Relaxed structures: P63/mmc Zr3Al3C5(0001) on Pm-3m BaSnO3(100)

9 cells of Zr3Al3C5(0001) on 5 of BaSnO3(100), with [1-100] along [011]; the film is strained by +0.7% and −3.1% in the plane and +0.8% along its normal. The learned potential PET-MAD placed the film on the substrate, for up to three pairs of terminations. DFT then relaxed up to 6 Å on each side of the interface, with the rest of the substrate held and the rest of the film rigid, and the same atoms of each slab alone.

The interface (27 Al, 25 Ba, 45 C, 75 O, 25 Sn and 27 Zr atoms), relaxed in r2SCAN+rVV10:
224
Lattice="4.1233 4.1233 0 -12.3698 8.2465 0 0 0 46.08" pbc="T T F"
O -2.065 2.06 6.542
O 2.059 2.06 6.542
O -6.188 6.183 6.542
O -2.065 6.183 6.542
O -6.188 10.307 6.542
Ba -4.122 4.122 6.666
Ba 0.001 4.122 6.666
Ba -12.368 8.245 6.666
Ba -8.245 8.245 6.666
Ba -4.122 8.245 6.666
Sn -2.063 2.059 8.581
O 0 2.06 8.602
Sn 2.061 2.059 8.581
O -2.061 4.122 8.603
O 2.062 4.122 8.603
O -8.246 6.183 8.602
Sn -6.186 6.183 8.581
O -4.123 6.183 8.602
Sn -2.063 6.183 8.581
O 0 6.183 8.602
O -10.308 8.245 8.603
O -6.184 8.245 8.603
O -2.061 8.245 8.603
O -8.247 10.306 8.602
Sn -6.186 10.306 8.581
O -2.063 2.062 10.652
O 2.061 2.062 10.652
Ba -4.126 4.12 10.681
Ba -0.003 4.12 10.681
Ba 4.121 4.12 10.681
O -6.186 6.185 10.652
O -2.063 6.185 10.652
Ba -8.249 8.244 10.681
Ba -4.126 8.244 10.681
O -6.186 10.309 10.652
Sn -2.062 2.062 12.715
O 0 2.062 12.715
Sn 2.062 2.062 12.715
O -6.185 4.123 12.715
O -2.062 4.123 12.715
O 2.062 4.123 12.715
O -8.247 6.185 12.715
Sn -6.185 6.185 12.715
O -4.123 6.185 12.715
Sn -2.062 6.185 12.715
O 0 6.185 12.715
O -10.308 8.246 12.715
O -6.185 8.246 12.715
O -8.246 10.308 12.715
Sn -6.185 10.308 12.715
Ba 0 0 14.777
O -2.062 2.062 14.777
O 2.062 2.062 14.777
Ba -4.123 4.123 14.777
Ba 0 4.123 14.777
O -6.185 6.185 14.777
O -2.062 6.185 14.777
Ba -8.246 8.246 14.777
Ba -4.123 8.246 14.777
O -6.185 10.308 14.777
Sn -2.062 2.062 16.838
O 0 2.062 16.838
Sn 2.062 2.062 16.838
O -6.185 4.123 16.838
O -2.062 4.123 16.838
O 2.062 4.123 16.838
O -8.247 6.185 16.838
Sn -6.185 6.185 16.838
O -4.123 6.185 16.838
Sn -2.062 6.185 16.838
O 0 6.185 16.838
O -10.308 8.246 16.838
O -6.185 8.246 16.838
O -8.246 10.308 16.838
Sn -6.185 10.308 16.838
Ba 0 0 18.9
O -2.062 2.062 18.9
O 2.062 2.062 18.9
Ba -4.123 4.123 18.9
Ba 0 4.123 18.9
O -6.185 6.185 18.9
O -2.062 6.185 18.9
Ba -8.246 8.246 18.9
Ba -4.123 8.246 18.9
O -6.185 10.308 18.9
O -0.023 6.233 20.936
O -6.137 8.228 20.915
Sn -2.097 2.077 20.962
O 2.011 4.136 20.958
O -8.237 6.181 21.033
Sn -6.182 6.198 20.962
Sn -2.047 6.188 20.964
Sn -10.308 10.305 20.973
O -8.232 10.259 20.966
Sn -6.17 10.273 20.959
O -0.022 2.058 21.067
O -6.178 4.13 21.104
O -2.062 4.141 21.055
O -4.102 6.189 21.109
O -10.313 8.222 21.069
Ba 4.062 4.087 22.917
Ba 0.033 4.095 22.962
Ba -4.06 8.216 23.043
Ba -8.27 8.27 22.967
O -2.414 2.131 23.096
O 2.241 2.252 23.087
Ba -4.148 4.182 23.059
O -6.21 6.27 23.11
O -6.111 9.953 23.077
O -1.95 6.153 23.21
O -10.417 8.164 24.441
O -0.092 1.98 24.489
Sn -1.988 2.118 25.07
Sn -10.495 10.115 25.073
Sn -6.141 10.396 25.051
Sn -1.853 6.127 25.23
Sn -6.202 6.332 25.19
O -1.376 4.056 25.534
O 1.983 4.298 25.548
O 0.117 6.683 25.535
O -5.65 8.435 25.538
O -3.769 5.714 25.606
O -8.406 6.891 25.602
O -2.295 8.121 25.584
O -8.075 10.254 25.56
Al -1.01 3.724 27.336
Al 2.17 4.412 27.347
Al -6.524 4.712 27.327
Al -3.541 5.855 27.403
Al -0.039 6.858 27.376
Al -8.701 7.261 27.367
Al -5.588 8.23 27.372
Al -7.981 10.446 27.36
Al 1.27 1.305 27.515
C -2.32 2.229 27.973
C -1.537 5.539 28.003
C -6.067 10.072 28.032
C 4.005 4.043 28.12
C 0.771 3.163 28.182
C -4.722 4.461 28.222
C -6.934 6.766 28.167
C -3.834 7.691 28.196
C -9.255 9.061 28.197
Zr -4.229 9.537 29.648
Zr -0.589 1.764 29.652
Zr 2.625 2.663 29.687
Zr -2.897 4.057 29.673
Zr 0.336 4.951 29.669
Zr -5.202 6.33 29.679
Zr -1.972 7.237 29.68
Zr -10.653 7.697 29.661
Zr -7.462 8.616 29.672
C 1.249 1.301 30.949
C -1.032 3.607 30.935
C 2.161 4.52 30.943
C -0.109 6.801 30.944
C -6.55 4.956 30.965
C -3.328 5.865 30.961
C -8.822 7.256 30.959
C -5.621 8.178 30.962
C -7.905 10.46 30.955
Zr -2.411 2.222 32.341
Zr 0.795 3.134 32.349
Zr 4.002 4.053 32.342
Zr -1.494 5.425 32.347
Zr -3.791 7.714 32.349
Zr -9.283 9.088 32.349
Zr -6.072 10.008 32.338
Zr -4.706 4.508 32.353
Zr -6.997 6.801 32.35
C -0.582 1.759 33.746
C 2.625 2.675 33.746
C -2.873 4.05 33.746
C 0.334 4.966 33.746
C -5.163 6.341 33.746
C -1.956 7.257 33.746
C -10.661 7.715 33.746
C -7.454 8.631 33.746
C -4.247 9.548 33.746
Zr 1.262 1.313 35.01
Zr -1.029 3.604 35.01
Zr 2.178 4.52 35.01
Zr -6.526 4.978 35.01
Zr -3.319 5.894 35.01
Zr -0.112 6.811 35.01
Zr -8.817 7.269 35.01
Zr -5.61 8.185 35.01
Zr -7.901 10.476 35.01
C -2.413 2.222 36.445
C 0.794 3.138 36.445
C 4.001 4.054 36.445
C -4.704 4.513 36.445
C -1.497 5.429 36.445
C -6.994 6.803 36.445
C -3.787 7.72 36.445
C -9.285 9.094 36.445
C -6.078 10.01 36.445
Al -0.577 1.768 37.332
Al 2.63 2.684 37.332
Al -2.868 4.058 37.332
Al 0.339 4.975 37.332
Al -5.158 6.349 37.332
Al -1.951 7.265 37.332
Al -10.656 7.723 37.332
Al -7.449 8.64 37.332
Al -4.242 9.556 37.332
C -0.577 1.773 39.299
C 2.63 2.689 39.299
C -2.868 4.063 39.299
C 0.339 4.98 39.299
C -5.159 6.354 39.299
C -1.952 7.27 39.299
C -10.656 7.729 39.299
C -7.449 8.645 39.299
C -4.242 9.561 39.299
Al -2.433 2.208 39.52
Al 0.774 3.125 39.52
Al 3.981 4.041 39.52
Al -4.723 4.499 39.52
Al -1.516 5.415 39.52
Al -7.014 6.79 39.52
Al -3.807 7.706 39.52
Al -9.305 9.081 39.52
Al -6.098 9.997 39.52

The strained slab of P63/mmc Zr3Al3C5(0001) alone (27 Al, 45 C and 27 Zr atoms), relaxed in r2SCAN+rVV10:
99
Lattice="4.1233 4.1233 0 -12.3698 8.2465 0 0 0 25.6" pbc="T T F"
Al 1.26 1.299 6.756
Al -1.031 3.59 6.756
Al 2.176 4.506 6.756
Al -6.528 4.964 6.756
Al -3.321 5.881 6.756
Al -0.114 6.797 6.756
Al -8.819 7.255 6.756
Al -5.612 8.172 6.756
Al -7.903 10.462 6.756
C -2.393 2.227 7.321
C 0.814 3.143 7.321
C 4.021 4.06 7.321
C -4.684 4.518 7.321
C -1.477 5.434 7.321
C -6.975 6.809 7.321
C -3.768 7.725 7.321
C -9.266 9.099 7.321
C -6.058 10.016 7.322
Zr -0.588 1.742 9.02
Zr 2.619 2.658 9.02
Zr -2.879 4.033 9.02
Zr 0.328 4.949 9.02
Zr -5.17 6.323 9.02
Zr -1.963 7.24 9.02
Zr -10.667 7.698 9.02
Zr -7.46 8.614 9.02
Zr -4.253 9.53 9.02
C 1.256 1.296 10.254
C -1.035 3.587 10.254
C 2.172 4.503 10.254
C -6.532 4.961 10.254
C -3.325 5.878 10.254
C -0.118 6.794 10.254
C -8.823 7.252 10.254
C -5.616 8.168 10.254
C -7.907 10.459 10.254
Zr -2.406 2.215 11.657
Zr 0.8 3.131 11.657
Zr 4.007 4.047 11.657
Zr -4.697 4.505 11.657
Zr -1.49 5.422 11.657
Zr -6.988 6.796 11.657
Zr -3.781 7.712 11.657
Zr -9.279 9.087 11.657
Zr -6.072 10.003 11.657
C -0.576 1.755 13.053
C 2.631 2.671 13.053
C -2.867 4.046 13.053
C 0.34 4.962 13.053
C -5.158 6.337 13.053
C -1.951 7.253 13.053
C -10.655 7.711 13.053
C -7.448 8.627 13.053
C -4.241 9.544 13.053
Zr 1.268 1.309 14.317
Zr -1.023 3.6 14.317
Zr 2.184 4.516 14.317
Zr -6.521 4.974 14.317
Zr -3.314 5.89 14.317
Zr -0.107 6.807 14.317
Zr -8.811 7.265 14.317
Zr -5.604 8.181 14.317
Zr -7.895 10.472 14.317
C -2.407 2.218 15.752
C 0.8 3.134 15.752
C 4.007 4.05 15.752
C -4.698 4.508 15.752
C -1.491 5.425 15.752
C -6.989 6.799 15.752
C -3.782 7.716 15.752
C -9.279 9.09 15.752
C -6.072 10.006 15.752
Al -0.571 1.764 16.64
Al 2.636 2.68 16.64
Al -2.862 4.054 16.64
Al 0.345 4.971 16.64
Al -5.152 6.345 16.64
Al -1.946 7.261 16.64
Al -10.65 7.719 16.64
Al -7.443 8.636 16.64
Al -4.236 9.552 16.64
C -0.572 1.769 18.607
C 2.635 2.685 18.607
C -2.862 4.059 18.607
C 0.345 4.976 18.607
C -5.153 6.35 18.607
C -1.946 7.266 18.607
C -10.651 7.725 18.607
C -7.444 8.641 18.607
C -4.237 9.557 18.607
Al -2.427 2.204 18.827
Al 0.78 3.121 18.827
Al 3.987 4.037 18.827
Al -4.718 4.495 18.827
Al -1.511 5.412 18.827
Al -7.008 6.786 18.827
Al -3.801 7.702 18.827
Al -9.299 9.077 18.827
Al -6.092 9.993 18.827

The interface (27 Al, 25 Ba, 45 C, 75 O, 25 Sn and 27 Zr atoms), relaxed in r2SCAN+rVV10:
224
Lattice="4.1233 4.1233 0 -12.3698 8.2465 0 0 0 46.08" pbc="T T F"
O -2.065 2.06 6.609
O 2.059 2.06 6.609
O -6.188 6.183 6.609
O -2.065 6.183 6.609
O -6.188 10.307 6.609
Ba -4.122 4.122 6.733
Ba 0.001 4.122 6.733
Ba -12.368 8.245 6.733
Ba -8.245 8.245 6.733
Ba -4.122 8.245 6.733
Sn -2.063 2.059 8.648
Sn 2.061 2.059 8.648
Sn -6.186 6.183 8.648
Sn -2.063 6.183 8.648
Sn -6.186 10.306 8.648
O 0 2.06 8.669
O -2.061 4.122 8.669
O 2.062 4.122 8.669
O -8.246 6.183 8.669
O -4.123 6.183 8.669
O 0 6.183 8.669
O -10.308 8.245 8.669
O -6.184 8.245 8.669
O -2.061 8.245 8.669
O -8.247 10.306 8.669
O -2.063 2.062 10.719
O 2.061 2.062 10.719
Ba -4.126 4.12 10.748
Ba -0.003 4.12 10.748
Ba 4.121 4.12 10.748
O -6.186 6.185 10.719
O -2.063 6.185 10.719
Ba -8.249 8.244 10.748
Ba -4.126 8.244 10.748
O -6.186 10.309 10.719
Sn -2.062 2.062 12.782
O 0 2.062 12.782
Sn 2.062 2.062 12.782
O -6.185 4.123 12.782
O -2.062 4.123 12.782
O 2.062 4.123 12.782
O -8.247 6.185 12.782
Sn -6.185 6.185 12.782
O -4.123 6.185 12.782
Sn -2.062 6.185 12.782
O 0 6.185 12.782
O -10.308 8.246 12.782
O -6.185 8.246 12.782
O -8.246 10.308 12.782
Sn -6.185 10.308 12.782
Ba 0 0 14.844
O -2.062 2.062 14.844
O 2.062 2.062 14.844
Ba -4.123 4.123 14.844
Ba 0 4.123 14.844
O -6.185 6.185 14.844
O -2.062 6.185 14.844
Ba -8.246 8.246 14.844
Ba -4.123 8.246 14.844
O -6.185 10.308 14.844
Sn -2.062 2.062 16.905
O 0 2.062 16.905
Sn 2.062 2.062 16.905
O -6.185 4.123 16.905
O -2.062 4.123 16.905
O 2.062 4.123 16.905
O -8.247 6.185 16.905
Sn -6.185 6.185 16.905
O -4.123 6.185 16.905
Sn -2.062 6.185 16.905
O 0 6.185 16.905
O -10.308 8.246 16.905
O -6.185 8.246 16.905
O -8.246 10.308 16.905
Sn -6.185 10.308 16.905
Ba 0 0 18.967
O -2.062 2.062 18.967
O 2.062 2.062 18.967
Ba -4.123 4.123 18.967
Ba 0 4.123 18.967
O -6.185 6.185 18.967
O -2.062 6.185 18.967
Ba -8.246 8.246 18.967
Ba -4.123 8.246 18.967
O -6.185 10.308 18.967
Sn -2.054 2.067 21.039
O -0.017 2.085 20.989
Sn 2.044 2.063 21.02
O -8.239 6.165 20.958
Sn -6.184 6.167 21.02
Sn -2.057 6.193 21.038
O -2.039 8.229 20.99
O -10.328 8.255 20.958
Sn -6.181 10.312 21.021
O -2.043 4.135 21.082
O 2.053 4.132 21.07
O -4.115 6.176 21.07
O 0.011 6.204 21.082
O -6.183 8.237 21.065
O -8.257 10.31 21.065
Ba -8.279 8.214 23.04
Ba -4.162 8.287 23.044
Ba -8.206 12.332 23.044
O 1.883 2.036 23.075
Ba -4.089 4.123 23.117
Ba -0.001 4.157 23.117
O -6.211 6.007 23.076
O -6.055 10.438 23.062
O -2.041 2.083 23.16
O -2.041 6.205 23.16
O -6.281 8.239 24.718
O -8.255 10.213 24.717
Sn -6.201 6.247 25.105
Sn -6.277 10.217 25.13
Sn -10.247 10.293 25.104
Sn -1.971 2.014 25.206
O 0.041 2.462 25.24
O 2.547 4.071 25.199
O -5.785 4.165 25.239
Sn -2.11 6.276 25.206
O -4.175 6.67 25.2
O -8.263 6.151 25.27
O -10.342 8.231 25.269
O -2.304 4.218 25.354
O 0.094 5.943 25.354
Al 3.07 3.721 27.098
Al -4.526 7.193 27.099
Al -0.047 2.658 27.158
Al -5.588 4.076 27.156
Al -8.069 6.27 27.183
Al -10.222 8.425 27.182
Al -2.399 4.576 27.293
Al 0.451 5.847 27.293
C 1.834 2.154 27.423
C -6.091 5.955 27.423
C -1.618 1.451 27.479
C -2.67 6.627 27.478
C -5.182 8.982 27.612
C -7.509 11.31 27.611
C -8.421 8.071 27.728
Al -7.09 9.402 27.716
C -3.878 3.554 27.796
C -0.568 4.368 27.796
Al -1.543 1.336 29.504
Al 1.763 2.173 29.476
Al -6.072 5.884 29.476
Al -2.785 6.703 29.504
Al -8.435 8.056 29.631
Al -5.117 9.02 29.574
Al -7.471 11.374 29.574
Al -3.805 3.547 29.664
Al -0.574 4.439 29.664
C -0.095 2.603 30.435
C 3.064 3.577 30.373
C -5.642 4.027 30.435
C -4.668 7.186 30.374
C -6.995 9.497 30.408
C -2.402 4.925 30.509
C 0.803 5.843 30.51
C -7.893 6.274 30.462
C -10.218 8.599 30.461
Zr 0.349 0.816 31.869
Zr -1.94 3.092 31.899
Zr 1.274 4.012 31.877
Zr -4.232 5.394 31.877
Zr -1.028 6.303 31.898
Zr -9.737 6.753 31.892
Zr -6.524 7.67 31.873
Zr -3.304 8.592 31.869
Zr -8.82 9.966 31.873
C -1.492 1.255 33.196
C 1.715 2.171 33.196
C -3.783 3.545 33.196
C -0.576 4.462 33.196
C -6.073 5.836 33.196
C -2.866 6.752 33.196
C -8.364 8.127 33.196
C -5.157 9.043 33.196
C -7.448 11.334 33.196
Zr -0.122 2.623 34.592
Zr 3.085 3.54 34.592
Zr -5.62 3.998 34.592
Zr -2.413 4.914 34.592
Zr 0.794 5.83 34.592
Zr -7.91 6.289 34.592
Zr -4.703 7.205 34.592
Zr -10.201 8.579 34.592
Zr -6.994 9.496 34.592
C 0.331 0.786 36
C -1.96 3.077 36
C 1.247 3.993 36
C -4.251 5.368 36
C -1.044 6.284 36
C -9.748 6.742 36
C -6.541 7.658 36
C -3.334 8.575 36
C -8.832 9.949 36
Zr -1.515 1.233 37.224
Zr 1.692 2.149 37.224
Zr -3.806 3.523 37.224
Zr -0.599 4.44 37.224
Zr -6.096 5.814 37.224
Zr -2.89 6.731 37.224
Zr -8.387 8.105 37.224
Zr -5.18 9.021 37.224
Zr -7.471 11.312 37.224
C -0.107 2.637 39.006
C 3.1 3.553 39.006
C -5.605 4.011 39.006
C -2.398 4.928 39.006
C 0.809 5.844 39.006
C -7.896 6.302 39.006
C -4.689 7.218 39.006
C -10.186 8.593 39.006
C -6.979 9.509 39.006
Al 0.337 0.788 39.468
Al -1.954 3.079 39.468
Al 1.253 3.995 39.468
Al -4.245 5.37 39.468
Al -1.038 6.286 39.468
Al -9.743 6.744 39.468
Al -6.536 7.66 39.468
Al -3.329 8.577 39.468
Al -8.826 9.951 39.468

The strained slab of P63/mmc Zr3Al3C5(0001) alone (27 Al, 45 C and 27 Zr atoms), relaxed in r2SCAN+rVV10:
99
Lattice="4.1233 4.1233 0 -12.3698 8.2465 0 0 0 25.6" pbc="T T F"
Al -0.142 2.608 6.761
Al 3.065 3.524 6.761
Al -5.639 3.982 6.761
Al -2.432 4.898 6.761
Al 0.774 5.815 6.761
Al -7.93 6.273 6.761
Al -4.723 7.189 6.761
Al -10.221 8.564 6.761
Al -7.014 9.48 6.761
C -1.488 1.261 6.975
C 1.719 2.177 6.975
C -3.779 3.551 6.975
C -0.572 4.468 6.975
C -6.069 5.842 6.975
C -2.862 6.758 6.975
C -8.36 8.133 6.975
C -5.153 9.049 6.975
C -7.444 11.339 6.975
Al -1.497 1.25 8.945
Al 1.71 2.166 8.945
Al -3.787 3.54 8.946
Al -0.58 4.457 8.946
Al -6.078 5.831 8.946
Al -2.871 6.747 8.946
Al -8.369 8.122 8.946
Al -5.162 9.038 8.946
Al -7.452 11.329 8.945
C -0.121 2.625 9.829
C 3.086 3.541 9.829
C -5.619 3.999 9.829
C -2.412 4.915 9.829
C 0.795 5.832 9.829
C -7.91 6.29 9.829
C -4.703 7.206 9.829
C -10.2 8.581 9.829
C -6.994 9.497 9.829
Zr 0.347 0.801 11.262
Zr -1.944 3.091 11.262
Zr 1.263 4.008 11.262
Zr -4.234 5.382 11.262
Zr -1.027 6.298 11.262
Zr -9.732 6.756 11.262
Zr -6.525 7.673 11.262
Zr -3.318 8.589 11.262
Zr -8.816 9.963 11.262
C -1.495 1.249 12.58
C 1.712 2.166 12.58
C -3.786 3.54 12.58
C -0.579 4.456 12.58
C -6.077 5.831 12.58
C -2.87 6.747 12.58
C -8.367 8.121 12.58
C -5.16 9.038 12.58
C -7.451 11.328 12.58
Zr -0.125 2.618 13.977
Zr 3.082 3.535 13.977
Zr -5.623 3.993 13.977
Zr -2.416 4.909 13.977
Zr 0.791 5.825 13.977
Zr -7.914 6.283 13.977
Zr -4.707 7.2 13.977
Zr -10.204 8.574 13.977
Zr -6.997 9.49 13.977
C 0.328 0.781 15.384
C -1.963 3.072 15.384
C 1.244 3.988 15.384
C -4.254 5.362 15.384
C -1.047 6.279 15.384
C -9.752 6.737 15.384
C -6.545 7.653 15.384
C -3.338 8.569 15.384
C -8.835 9.944 15.384
Zr -1.518 1.228 16.609
Zr 1.689 2.144 16.609
Zr -3.809 3.518 16.609
Zr -0.602 4.434 16.609
Zr -6.1 5.809 16.609
Zr -2.893 6.725 16.609
Zr -8.39 8.1 16.609
Zr -5.183 9.016 16.609
Zr -7.474 11.307 16.609
C -0.11 2.632 18.39
C 3.097 3.548 18.39
C -5.608 4.006 18.39
C -2.401 4.922 18.39
C 0.806 5.839 18.39
C -7.899 6.297 18.39
C -4.692 7.213 18.39
C -10.189 8.588 18.39
C -6.982 9.504 18.39
Al 0.333 0.783 18.852
Al -1.957 3.074 18.852
Al 1.25 3.99 18.852
Al -4.248 5.364 18.852
Al -1.041 6.281 18.852
Al -9.746 6.739 18.852
Al -6.539 7.655 18.852
Al -3.332 8.571 18.852
Al -8.829 9.946 18.852
